Relaxed structures from a DFT study of N on O's site in a stack of amorphous HfO2 between TiN(001) electrodes

They can include metastable forms and reference structures, such as a clean host or a free molecule. Learned potentials proposed many of the starting structures, and made any amorphous part.

A periodic cell (Hf53N66O105Ti65), relaxed in r2SCAN:
289
Lattice="10.79 0 0 0 10.79 0 -0.3902 -0.1193 27.2244" pbc="T T T"
Ti 2.405 0.705 0.039
Ti 1.62 4.91 0.05
Ti 5.701 5.707 0.023
N 1.151 6.928 0.032
Ti 3.242 7.335 0.042
N 0.326 0.303 0.059
N 4.481 1.151 0.055
Ti 6.539 1.667 0.067
N 8.63 1.98 0.066
Ti 10.699 2.301 0.085
Ti 8.162 4.059 0.058
N 7.775 6.141 0.052
Ti 9.853 6.545 0.082
Ti 7.322 8.132 0.059
Ti 0.763 9.031 0.096
Ti 4.869 9.873 0.075
Ti 9.075 10.763 0.107
N 2.402 0.728 2.129
Ti 4.476 1.143 2.128
N 6.545 1.571 2.135
Ti 8.624 1.98 2.149
N 10.705 2.385 2.123
Ti 2.004 2.793 2.1
N 4.058 3.223 2.088
Ti 6.121 3.629 2.094
N 8.202 4.055 2.125
Ti 10.294 4.47 2.089
N 1.575 4.87 2.108
Ti 3.626 5.299 2.088
N 5.711 5.711 2.092
Ti 7.785 6.133 2.141
N 9.865 6.539 2.138
Ti 1.156 6.938 2.139
N 3.231 7.364 2.111
Ti 5.313 7.787 2.129
N 7.373 8.207 2.118
Ti 9.446 8.607 2.081
N 0.742 9.027 2.15
Ti 2.821 9.441 2.062
N 4.884 9.862 2.138
Ti 6.947 10.301 2.074
N 9.04 10.7 2.145
Ti 0.327 0.323 2.158
N 4.47 1.151 4.247
N 8.624 1.975 4.246
Ti 10.697 2.39 4.217
N 1.983 2.807 4.224
Ti 4.054 3.229 4.219
N 6.129 3.639 4.213
Ti 8.206 4.05 4.226
N 10.286 4.466 4.223
Ti 1.58 4.878 4.208
N 3.64 5.295 4.221
Ti 5.705 5.713 4.22
N 7.796 6.129 4.234
Ti 9.874 6.547 4.249
N 1.155 6.956 4.228
Ti 3.225 7.383 4.226
N 5.308 7.789 4.216
Ti 7.389 8.218 4.237
N 9.456 8.619 4.242
Ti 0.741 9.042 4.24
N 2.817 9.45 4.239
Ti 4.887 9.859 4.242
N 6.963 10.279 4.236
N 0.325 0.319 4.264
Ti 2.402 0.721 4.263
Ti 6.549 1.553 4.25
Ti 9.038 10.688 4.266
N 6.549 1.557 6.349
Ti 8.618 1.981 6.346
Ti 1.962 2.806 6.346
N 4.051 3.224 6.33
Ti 6.132 3.628 6.32
N 8.211 4.044 6.332
Ti 10.301 4.468 6.335
N 5.722 5.714 6.305
Ti 7.806 6.118 6.34
Ti 1.137 6.962 6.312
N 3.233 7.377 6.317
Ti 5.329 7.801 6.303
N 7.397 8.204 6.341
Ti 0.321 0.336 6.372
N 2.387 0.752 6.365
Ti 4.459 1.174 6.386
N 10.69 2.395 6.378
N 1.569 4.885 6.367
Ti 3.649 5.277 6.369
N 9.878 6.538 6.354
Ti 9.476 8.613 6.383
N 0.74 9.043 6.35
Ti 2.807 9.471 6.413
N 4.891 9.872 6.352
Ti 6.967 10.27 6.385
N 9.039 10.692 6.387
Ti 3.238 7.352 8.298
Ti 2.336 0.793 8.427
Ti 6.559 1.544 8.406
Ti 4.057 3.299 8.396
N 6.131 3.631 8.371
Ti 8.203 3.978 8.389
N 10.293 4.466 8.431
Ti 5.722 5.742 8.358
Ti 9.963 6.51 8.43
N 1.17 6.977 8.417
N 5.317 7.799 8.402
Ti 7.394 8.23 8.4
Ti 0.726 9.011 8.401
Ti 4.94 9.809 8.399
N 0.321 0.342 8.546
N 4.448 1.186 8.547
N 8.586 1.962 8.507
Ti -0.115 2.451 8.537
N 1.957 2.831 8.452
Ti 1.529 4.884 8.51
N 3.647 5.339 8.526
N 7.814 6.107 8.472
N 9.498 8.611 8.545
N 2.834 9.427 8.543
Ti 9.03 10.708 8.473
N 6.963 10.244 8.566
O 8.189 4.036 10.436
O 5.746 5.757 10.402
O 10.384 2.296 10.503
O 7.644 8.135 10.469
O 0.76 9.242 10.51
O 2.438 0.601 10.613
O 6.531 1.308 10.571
O 4.08 3.354 10.559
O 1.69 5.184 10.569
Hf 7.71 5.968 10.629
O 9.834 6.493 10.574
O 4.796 10.061 10.63
Hf 4.44 1.43 10.731
Hf 3.784 5.351 10.738
Hf 2.841 9.273 10.683
O 9.002 10.645 10.674
O 3.419 7.397 11.105
Hf 0.31 0.594 11.23
Hf 9.733 8.498 11.164
Hf 8.313 2.211 11.257
Hf 6.78 9.871 11.258
Hf 0.582 5.579 12.191
O 5.719 8.47 12.518
O 8.339 9.009 12.628
O 7.237 3.048 12.749
O 7.654 6.114 12.671
O 1.287 1.381 12.809
O 9.584 1.549 12.797
O 4.171 1.663 12.777
O 4.236 5.429 12.795
O 10.524 7.411 12.756
O 2.63 9.304 12.815
O -0.111 9.923 12.771
O 6.974 0.263 12.929
O 10.028 4.332 12.97
O 1.893 4.021 13.062
Hf 3.971 7.511 13.291
O 1.898 6.615 13.528
Hf 2.793 0.472 13.793
Hf 3.802 3.644 13.751
Hf 7.198 7.771 13.799
Hf 8.967 10.648 13.815
Hf 7.792 4.487 13.889
Hf 0.401 2.881 13.998
Hf 0.839 8.479 14.13
Hf 6.075 0.741 14.739
O 5.482 7.17 14.666
O 4.445 10.265 14.662
O 2.427 2.247 14.845
O 7.414 9.379 15.007
O 4.987 2.357 15.135
O 6.251 4.692 15.092
O 8.02 1.164 15.155
O 2.942 7.923 15.17
O 1.757 10.174 15.185
O 8.182 6.518 15.334
O 9.981 9.549 15.261
O 8.994 3.845 15.36
O -0.113 1.513 15.483
O 0.612 4.63 15.463
O 3.467 4.601 15.491
Hf 2.059 6.032 15.658
O 0.286 7.158 15.775
Hf 9.762 5.503 16.417
Hf 6.221 6.216 16.389
Hf 3.831 9.46 16.474
Hf 9.019 2.267 16.644
Hf 3.526 2.577 16.651
Hf 0.389 10.588 16.652
O 6.135 10.675 16.679
Hf 7.95 9.6 16.961
O 4.838 7.764 17.092
N 3.47 0.673 17.185
O 9.29 0.378 17.395
O 7.295 2.401 17.575
O 10.167 3.611 17.712
O 7.735 5.26 17.674
O 2.117 6.398 17.727
O 1.97 9.276 17.711
O 5.085 5.308 17.891
O 7.278 7.828 17.853
O 2.324 3.611 17.991
O 10.101 9.079 17.977
O 0.983 1.067 18.113
O 4.922 2.693 18.086
O 10.096 6.4 18.287
Hf 5.807 0.861 18.55
Hf 0.801 7.779 18.589
O 4.51 9.77 18.568
Hf 6.459 3.865 18.68
O 7.46 10.428 18.837
Hf 2.689 0.097 19.009
Hf 3.304 5.19 18.952
Hf 0.671 2.859 19.119
Hf 5.384 8.012 19.06
Hf 8.349 6.502 19.409
Hf 9.461 10.373 19.564
O 9.722 1.578 19.773
O 6.824 2.136 20.004
O 3.811 6.995 19.987
O 6.437 6.599 20.144
O 0.623 9.953 20.113
O 4.439 0.998 20.191
O 7.702 4.532 20.219
O 8.626 8.482 20.188
O 4.698 4.221 20.269
O 1.936 1.61 20.411
O 2.081 4.341 20.424
O 1.159 7.067 20.437
O 10.355 3.779 20.583
O 5.921 9.227 20.672
O 3.026 9.614 20.779
Hf 8.517 2.771 20.857
O 9.395 6.254 21.208
Hf 3.43 2.823 21.48
Hf 0.459 5.326 21.519
Hf 5.72 5.378 21.692
Hf 1.471 -0.049 21.788
Hf 2.774 7.623 21.783
Hf 7.627 9.053 21.845
Hf 4.693 10.415 21.788
O 9.015 10.631 21.787
O 3.277 0.944 22.549
O 4.957 3.494 22.719
O 4.163 6.177 22.702
O 6.636 7.242 22.698
O 8.398 2.367 22.786
O 2.206 3.532 22.949
O 1.713 6.215 22.86
O 4.208 8.684 22.854
O 1.658 9.105 22.923
O 0.532 1.184 23.041
O 7.081 4.775 23.003
O 6.41 10.375 22.961
O 10.069 4.79 23.126
Hf 8.546 6.189 23.055
O 8.984 8.199 23.106
Hf 9.421 0.977 23.57
Hf 2.952 5.223 24.316
Hf 5.174 7.55 24.319
Hf 1.714 2.366 24.632
Hf 5.933 3.59 24.587
Hf 2.338 9.272 24.922
O 5.128 5.544 25.007
O 3.075 7.247 25.018
O 8.565 10.515 24.958
O 6.115 1.615 25.085
O 10.356 2.293 25.056
O 3.603 3.293 25.103
Hf 9.841 4.303 25.099
O 9.255 6.385 25.054
O 6.945 8.286 25.138
Hf 9.217 8.469 25.109
Hf 6.395 10.448 25.058
O 2.132 0.496 25.17
O 7.856 3.892 25.245
O 1.191 4.54 25.159
O 0.35 8.926 25.225
O 4.548 9.544 25.16
N 1.606 2.632 27.085
N 5.728 3.555 27.073
N 2.435 9.293 27.124
Ti 3.674 3.086 27.199
N 9.901 4.333 27.208
N 3.241 5.178 27.177
N 4.923 7.651 27.2
N 9.043 8.516 27.216
N 6.567 10.21 27.182

A periodic cell (Hf53N66O105Ti65), relaxed in r2SCAN:
289
Lattice="10.79 0 0 0 10.79 0 -0.3902 -0.1193 27.2244" pbc="T T T"
Ti 2.418 0.705 0.042
Ti 1.633 4.907 0.048
Ti 5.714 5.703 0.022
N 1.164 6.925 0.031
Ti 3.258 7.325 0.045
N 0.337 0.301 0.062
N 4.493 1.147 0.056
Ti 6.55 1.66 0.063
N 8.64 1.979 0.064
Ti 10.709 2.299 0.084
Ti 8.171 4.056 0.055
N 7.787 6.138 0.053
Ti 9.866 6.543 0.081
Ti 7.332 8.128 0.059
Ti 0.768 9.027 0.1
Ti 4.888 9.867 0.073
Ti 9.085 10.76 0.105
N 2.414 0.725 2.131
Ti 4.489 1.14 2.128
N 6.557 1.568 2.133
Ti 8.636 1.979 2.147
N 10.716 2.384 2.123
Ti 2.016 2.79 2.099
N 4.07 3.22 2.088
Ti 6.133 3.626 2.095
N 8.213 4.053 2.124
Ti 10.305 4.468 2.088
N 1.586 4.867 2.107
Ti 3.638 5.296 2.088
N 5.723 5.708 2.091
Ti 7.797 6.13 2.141
N 9.877 6.536 2.138
Ti 1.167 6.935 2.139
N 3.243 7.361 2.112
Ti 5.326 7.784 2.13
N 7.385 8.204 2.119
Ti 9.457 8.604 2.081
Ti 2.833 9.438 2.061
N 4.896 9.859 2.137
Ti 6.958 10.297 2.071
N 9.052 10.697 2.146
Ti 0.338 0.321 2.16
N 0.753 9.024 2.152
N 4.482 1.148 4.245
Ti 6.561 1.55 4.249
N 8.635 1.974 4.246
Ti 10.708 2.388 4.217
N 1.994 2.805 4.223
Ti 4.066 3.228 4.219
N 6.14 3.637 4.213
Ti 8.218 4.048 4.226
N 10.297 4.464 4.222
Ti 1.592 4.876 4.208
N 3.652 5.293 4.221
Ti 5.716 5.711 4.221
N 7.807 6.127 4.234
Ti 9.884 6.545 4.25
N 1.166 6.954 4.228
Ti 3.237 7.381 4.227
N 5.319 7.787 4.217
Ti 7.4 8.217 4.237
N 9.467 8.617 4.243
Ti 0.751 9.04 4.242
N 2.828 9.448 4.238
Ti 4.899 9.857 4.243
N 6.975 10.277 4.234
N 0.336 0.317 4.265
Ti 2.413 0.72 4.263
Ti 9.049 10.687 4.267
N 6.56 1.556 6.348
Ti 8.63 1.981 6.348
Ti 1.973 2.804 6.343
N 4.062 3.223 6.328
Ti 6.144 3.627 6.319
N 8.222 4.044 6.332
Ti 10.311 4.467 6.334
N 5.732 5.713 6.306
Ti 7.815 6.118 6.341
Ti 1.148 6.961 6.312
N 3.243 7.375 6.318
Ti 5.339 7.799 6.303
N 7.407 8.203 6.342
Ti 0.331 0.334 6.371
N 2.398 0.75 6.364
Ti 4.471 1.172 6.383
N -0.089 2.394 6.377
N 1.579 4.884 6.365
Ti 3.66 5.276 6.367
N 9.888 6.537 6.354
Ti 9.486 8.611 6.384
N 0.75 9.042 6.35
Ti 2.818 9.468 6.411
N 4.902 9.871 6.35
Ti 6.979 10.269 6.381
N 9.05 10.691 6.387
Ti 3.249 7.349 8.3
Ti 2.348 0.793 8.425
Ti 6.572 1.542 8.404
N 1.969 2.829 8.448
Ti 4.068 3.298 8.393
N 6.143 3.63 8.37
Ti 8.213 3.982 8.391
N 10.303 4.466 8.428
Ti 5.729 5.74 8.361
Ti 9.97 6.509 8.431
N 1.178 6.976 8.415
N 5.327 7.798 8.402
Ti 7.402 8.233 8.402
Ti 0.735 9.009 8.401
Ti 4.954 9.809 8.396
N 0.332 0.34 8.547
N 4.461 1.185 8.542
N 8.598 1.963 8.514
Ti -0.102 2.45 8.534
Ti 1.539 4.883 8.506
N 3.656 5.336 8.528
N 7.82 6.109 8.477
N 9.506 8.61 8.547
N 2.845 9.427 8.535
Ti 9.038 10.706 8.472
N 6.975 10.247 8.554
O 8.209 4.048 10.434
O 5.747 5.751 10.406
O 10.408 2.295 10.502
O 4.094 3.35 10.543
O 7.644 8.142 10.475
O 0.769 9.235 10.512
O 2.452 0.6 10.603
O 6.549 1.3 10.578
O 1.692 5.179 10.557
Hf 7.708 5.977 10.635
O 9.837 6.491 10.569
O 4.811 10.059 10.624
Hf 4.456 1.429 10.725
Hf 3.783 5.339 10.747
Hf 2.853 9.271 10.674
O 9.009 10.643 10.682
O 3.42 7.389 11.089
Hf 0.32 0.581 11.223
Hf 8.336 2.219 11.243
Hf 9.729 8.5 11.166
Hf 6.779 9.875 11.287
Hf 0.574 5.58 12.173
O 5.709 8.47 12.532
O 8.331 8.999 12.647
O 7.245 3.06 12.721
O 7.644 6.141 12.687
O 10.5 7.401 12.748
O 1.31 1.34 12.809
O 9.611 1.544 12.787
O 4.192 1.675 12.762
O 4.241 5.445 12.801
O 2.701 9.312 12.798
O -0.119 9.905 12.763
O 6.96 0.25 12.968
O 1.93 4.033 13.043
O 10.039 4.322 12.97
Hf 3.952 7.514 13.279
O 1.878 6.614 13.51
Hf 2.851 0.473 13.777
Hf 3.871 3.648 13.793
Hf 7.175 7.79 13.839
Hf 8.97 10.654 13.803
Hf 0.46 2.887 13.947
Hf 7.744 4.498 13.878
Hf 0.793 8.465 14.145
O 5.439 7.222 14.701
Hf 6.13 0.712 14.842
O 2.476 2.269 14.783
O 4.455 10.267 14.759
O 6.133 4.707 15.003
O 7.428 9.419 15.04
O 8.077 1.253 15.103
O 1.759 10.117 15.111
O 4.992 2.308 15.176
O 2.886 7.89 15.179
O 10.008 9.625 15.286
O 8.889 3.917 15.404
O 0.563 4.615 15.441
O 8.093 6.535 15.373
O -0.012 1.635 15.545
O 3.414 4.573 15.522
Hf 2.005 5.995 15.636
O 0.211 7.137 15.715
Hf 9.727 5.526 16.407
Hf 6.112 6.188 16.391
Hf 3.655 9.427 16.456
Hf 0.511 -0.048 16.623
Hf 9.009 2.313 16.646
Hf 3.468 2.521 16.666
O 6.298 0.003 16.784
Hf 8.057 9.6 16.983
N 2.898 0.649 17.056
O 4.713 7.727 17.148
O 9.322 0.439 17.334
O 7.363 2.426 17.709
O 10.176 3.641 17.723
O 7.585 5.278 17.7
O 1.98 6.337 17.714
O 4.938 5.141 17.795
O 1.959 9.179 17.779
O 7.193 7.893 17.875
O 10.115 9.129 17.947
O 4.923 2.423 18.047
O 2.302 3.52 18.038
O 9.989 6.438 18.263
O 0.718 0.904 18.417
O 4.489 9.931 18.441
Hf 0.724 7.787 18.628
Hf 5.984 0.792 18.744
Hf 6.334 3.831 18.68
Hf 3.205 5.2 18.943
O 7.654 10.444 18.905
Hf 2.635 0.096 19.058
Hf 5.305 8.109 19.055
Hf 0.596 2.866 19.186
Hf 8.257 6.545 19.398
Hf 9.636 10.508 19.501
O 9.619 1.69 19.855
O 3.748 7.013 19.937
O 6.786 2.147 20.127
O 6.331 6.69 20.111
O 8.712 8.471 20.15
O 4.415 1.013 20.244
O 4.644 4.206 20.226
O 7.523 4.586 20.236
O 0.682 9.856 20.209
O 2.011 4.339 20.425
O 1.917 1.604 20.467
O 1.125 7.052 20.462
O 10.282 3.857 20.576
O 5.972 9.401 20.566
O 3.083 9.598 20.779
Hf 8.449 2.889 20.95
O 9.31 6.239 21.213
Hf 3.437 2.8 21.473
Hf 0.426 5.366 21.527
Hf 5.741 5.362 21.648
Hf 2.789 7.606 21.784
Hf 7.721 9.097 21.764
Hf 4.721 10.422 21.826
O 9.102 10.626 21.806
Hf 1.514 -0.072 21.855
O 3.296 0.923 22.593
O 4.978 3.469 22.69
O 4.162 6.141 22.667
O 6.649 7.215 22.653
O 8.386 2.344 22.839
O 4.29 8.637 22.785
O 1.713 6.205 22.866
O 2.231 3.514 22.957
O 7.096 4.738 22.964
O 1.731 9.077 22.957
O 6.461 10.354 22.957
O 0.559 1.179 23.068
O 10.049 4.792 23.125
Hf 8.518 6.205 23.071
O 8.973 8.216 23.104
Hf 9.443 0.958 23.583
Hf 2.965 5.215 24.303
Hf 5.199 7.535 24.287
Hf 1.73 2.362 24.641
Hf 5.942 3.575 24.566
O 5.151 5.533 24.984
O 3.105 7.239 25.002
Hf 2.351 9.26 24.972
Hf 6.411 10.436 25.048
O 8.581 10.514 24.976
O 6.124 1.604 25.082
O 10.37 2.295 25.064
O 3.629 3.29 25.102
Hf 9.85 4.302 25.098
O 9.271 6.389 25.059
O 6.956 8.267 25.13
Hf 9.226 8.467 25.112
O 4.56 9.533 25.129
O 2.144 0.49 25.184
O 7.859 3.906 25.239
O 1.204 4.535 25.156
O 0.356 8.927 25.226
N 1.62 2.63 27.087
N 5.741 3.55 27.077
N 2.448 9.288 27.143
Ti 3.691 3.086 27.199
N 9.912 4.331 27.207
N 3.256 5.173 27.176
N 4.934 7.648 27.206
N 9.053 8.513 27.218
N 6.579 10.204 27.176

A periodic cell (Hf53N66O105Ti65), relaxed in HSE06:
289
Lattice="10.79 0 0 0 10.79 0 -0.3902 -0.1193 27.2244" pbc="T T T"
Ti 4.097 3.237 0.002
N 10.299 4.458 0.01
N 5.323 7.781 0.031
N 9.413 8.652 0.011
N 0.336 0.306 0.08
Ti 2.394 0.715 0.061
N 4.489 1.146 0.103
Ti 6.561 1.674 0.078
N 8.623 1.987 0.099
Ti 10.699 2.265 0.126
Ti 8.135 4.081 0.079
Ti 1.665 4.892 0.087
Ti 5.668 5.707 0.066
N 7.79 6.151 0.097
Ti 9.883 6.595 0.079
N 1.154 6.932 0.063
Ti 3.242 7.336 0.074
Ti 7.355 8.109 0.086
Ti 0.708 9.073 0.129
Ti 4.915 9.877 0.097
Ti 9.077 10.747 0.134
Ti 2.851 9.433 2.044
N 2.403 0.731 2.139
N 10.708 2.396 2.124
Ti 1.996 2.8 2.11
N 4.061 3.231 2.095
Ti 6.145 3.59 2.086
N 8.208 4.058 2.128
Ti 10.291 4.504 2.095
N 1.581 4.867 2.116
Ti 3.615 5.334 2.074
N 5.724 5.712 2.106
N 3.238 7.361 2.13
N 7.38 8.205 2.125
Ti 9.466 8.57 2.061
Ti 6.907 10.342 2.057
Ti 0.338 0.332 2.194
Ti 4.491 1.109 2.156
N 6.558 1.572 2.158
Ti 8.648 2.017 2.173
Ti 7.827 6.105 2.184
N 9.873 6.543 2.158
Ti 1.145 6.916 2.166
Ti 5.328 7.819 2.174
N 0.759 9.029 2.167
N 4.882 9.856 2.157
N 9.052 10.705 2.152
N 4.478 1.145 4.237
N 8.628 1.969 4.242
Ti 10.709 2.348 4.175
N 1.999 2.802 4.231
Ti 4.076 3.265 4.203
N 6.138 3.634 4.22
Ti 8.191 4.043 4.22
N 10.293 4.466 4.219
Ti 1.627 4.859 4.173
N 3.642 5.292 4.219
Ti 5.67 5.733 4.218
N 7.803 6.134 4.231
N 1.165 6.961 4.225
Ti 3.248 7.37 4.23
N 5.319 7.787 4.208
N 9.463 8.616 4.245
Ti 0.746 9.087 4.215
N 2.828 9.451 4.237
N 6.967 10.273 4.23
N 0.343 0.319 4.266
Ti 2.394 0.721 4.287
Ti 6.571 1.513 4.288
Ti 9.89 6.578 4.293
Ti 7.381 8.241 4.263
Ti 4.884 9.811 4.25
Ti 9.073 10.678 4.293
Ti 0.311 0.328 6.344
N 2.392 0.759 6.349
N 6.566 1.562 6.332
Ti 8.596 2.014 6.317
Ti 1.986 2.787 6.33
N 4.059 3.212 6.304
Ti 6.12 3.6 6.311
N 8.219 4.042 6.331
Ti 10.333 4.504 6.315
N 1.577 4.876 6.348
N 5.731 5.709 6.294
Ti 7.854 6.091 6.306
N 9.885 6.524 6.348
Ti 1.108 6.95 6.273
N 3.239 7.366 6.305
Ti 5.351 7.801 6.256
N 7.415 8.197 6.342
N 0.741 9.042 6.332
N 4.904 9.867 6.343
Ti 4.492 1.19 6.361
N -0.092 2.389 6.37
Ti 3.641 5.23 6.382
Ti 9.505 8.56 6.391
Ti 2.8 9.488 6.428
Ti 6.979 10.296 6.387
N 9.043 10.692 6.378
Ti 3.262 7.341 8.241
N 6.143 3.628 8.336
Ti 5.714 5.754 8.329
Ti 2.317 0.768 8.383
Ti 6.592 1.492 8.36
N 1.963 2.831 8.409
Ti 4.076 3.337 8.367
Ti 8.209 3.964 8.372
N 10.302 4.456 8.4
N 7.818 6.105 8.45
Ti 9.964 6.518 8.387
N 1.176 6.973 8.376
N 5.324 7.799 8.379
Ti 7.364 8.252 8.37
Ti 0.779 9 8.384
Ti 4.915 9.769 8.37
Ti 9.079 10.702 8.432
N 0.339 0.33 8.513
N 4.453 1.176 8.514
N 8.598 1.956 8.481
Ti -0.119 2.456 8.525
Ti 1.551 4.864 8.484
N 3.648 5.348 8.515
N 9.51 8.612 8.535
N 2.849 9.41 8.531
N 6.962 10.233 8.547
O 8.2 4.041 10.383
O 5.75 5.756 10.359
O 7.633 8.136 10.441
O 10.406 2.279 10.465
O 4.1 3.354 10.502
O 1.695 5.181 10.53
O 9.82 6.489 10.537
O 0.768 9.244 10.489
O 2.448 0.594 10.578
O 6.549 1.293 10.56
Hf 7.712 5.976 10.612
O 4.811 10.06 10.603
Hf 4.452 1.432 10.683
Hf 3.788 5.343 10.724
Hf 2.854 9.269 10.662
O 9.011 10.637 10.653
O 3.422 7.389 11.124
Hf 9.727 8.498 11.124
Hf 0.319 0.574 11.225
Hf 8.331 2.214 11.222
Hf 6.78 9.873 11.269
Hf 0.591 5.575 12.161
O 5.714 8.47 12.526
O 8.334 8.99 12.619
O 4.168 1.68 12.727
O 7.273 3.08 12.694
O 7.645 6.137 12.667
O 10.535 7.405 12.701
O -0.123 9.898 12.744
O 1.307 1.33 12.81
O 9.609 1.526 12.751
O 4.242 5.428 12.779
O 2.702 9.315 12.793
O 6.965 0.241 12.96
O 1.929 4.031 13.03
O 10.057 4.321 12.961
Hf 3.952 7.506 13.269
O 1.884 6.605 13.513
Hf 2.859 0.472 13.775
Hf 3.863 3.638 13.779
Hf 7.176 7.788 13.821
Hf 8.974 10.643 13.789
Hf 0.471 2.89 13.949
Hf 7.75 4.505 13.878
Hf 0.796 8.465 14.13
O 5.45 7.21 14.689
Hf 6.139 0.696 14.841
O 2.474 2.269 14.774
O 4.458 10.266 14.761
O 6.143 4.697 15.005
O 7.452 9.409 15.032
O 8.086 1.242 15.094
O 1.771 10.105 15.11
O 4.982 2.287 15.15
O 2.893 7.88 15.173
O 10.034 9.627 15.269
O 8.898 3.911 15.4
O 0.568 4.607 15.443
O 8.092 6.514 15.356
O -0.008 1.635 15.54
O 3.413 4.562 15.511
Hf 2.007 5.991 15.629
O 0.216 7.123 15.702
Hf 9.734 5.513 16.408
Hf 6.118 6.18 16.384
Hf 3.649 9.421 16.456
Hf 0.526 -0.043 16.62
Hf 9.012 2.304 16.642
Hf 3.471 2.52 16.659
O 6.314 -0.002 16.778
N 2.898 0.645 17.047
Hf 8.065 9.603 16.989
O 4.726 7.728 17.147
O 9.34 0.433 17.332
O 7.368 2.432 17.705
O 10.177 3.632 17.722
O 7.581 5.282 17.708
O 1.983 6.328 17.714
O 4.941 5.143 17.801
O 1.962 9.179 17.787
O 7.202 7.895 17.881
O 4.931 2.424 18.035
O 2.315 3.515 18.049
O 10.123 9.126 17.959
O 9.986 6.437 18.26
O 0.737 0.91 18.414
O 4.493 9.93 18.436
Hf 0.731 7.77 18.621
Hf 5.991 0.796 18.735
Hf 6.335 3.833 18.685
O 7.661 10.445 18.895
Hf 3.213 5.197 18.956
Hf 2.642 0.097 19.061
Hf 5.314 8.11 19.055
Hf 0.603 2.862 19.19
Hf 8.255 6.551 19.405
Hf 9.64 10.496 19.512
O 9.636 1.681 19.86
O 3.753 7.015 19.943
O 6.79 2.152 20.115
O 6.335 6.692 20.118
O 4.423 1.008 20.238
O 4.644 4.209 20.24
O 7.519 4.585 20.249
O 8.707 8.478 20.166
O 0.685 9.882 20.232
O 2.012 4.336 20.436
O 1.926 1.607 20.476
O 1.129 7.049 20.46
O 10.286 3.858 20.58
O 5.98 9.405 20.57
O 3.083 9.604 20.787
Hf 8.459 2.883 20.938
O 9.307 6.24 21.226
Hf 3.433 2.805 21.496
Hf 0.421 5.369 21.537
Hf 5.743 5.365 21.667
Hf 2.791 7.617 21.794
Hf 7.716 9.096 21.787
Hf 4.727 10.42 21.822
O 9.086 10.629 21.828
Hf 1.528 -0.06 21.874
O 3.31 0.928 22.588
O 4.97 3.498 22.712
O 4.167 6.157 22.686
O 6.653 7.217 22.665
O 8.411 2.359 22.828
O 4.298 8.641 22.785
O 1.721 6.206 22.864
O 2.235 3.51 22.989
O 7.089 4.752 22.999
O 1.751 9.089 22.977
O 6.449 10.345 22.979
O 0.56 1.162 23.105
Hf 8.519 6.207 23.086
O 8.968 8.215 23.128
O 10.058 4.817 23.153
Hf 9.439 0.966 23.597
Hf 2.961 5.221 24.315
Hf 5.187 7.545 24.294
Hf 5.935 3.594 24.597
Hf 1.721 2.376 24.686
O 5.139 5.548 25.005
O 3.103 7.245 25.019
Hf 2.34 9.263 25.015
O 8.571 10.521 24.99
O 6.122 1.618 25.105
O 10.361 2.308 25.089
O 3.624 3.302 25.135
Hf 9.85 4.317 25.136
O 9.263 6.392 25.085
Hf 9.216 8.469 25.136
Hf 6.4 10.446 25.08
O 2.143 0.504 25.225
O 1.203 4.54 25.183
O 6.939 8.269 25.165
O 4.55 9.531 25.154
O 7.854 3.92 25.279
O 0.347 8.942 25.257
N 1.622 2.632 27.102
N 5.732 3.565 27.085
N 3.25 5.181 27.178
N 2.441 9.302 27.166
N 6.582 10.208 27.202
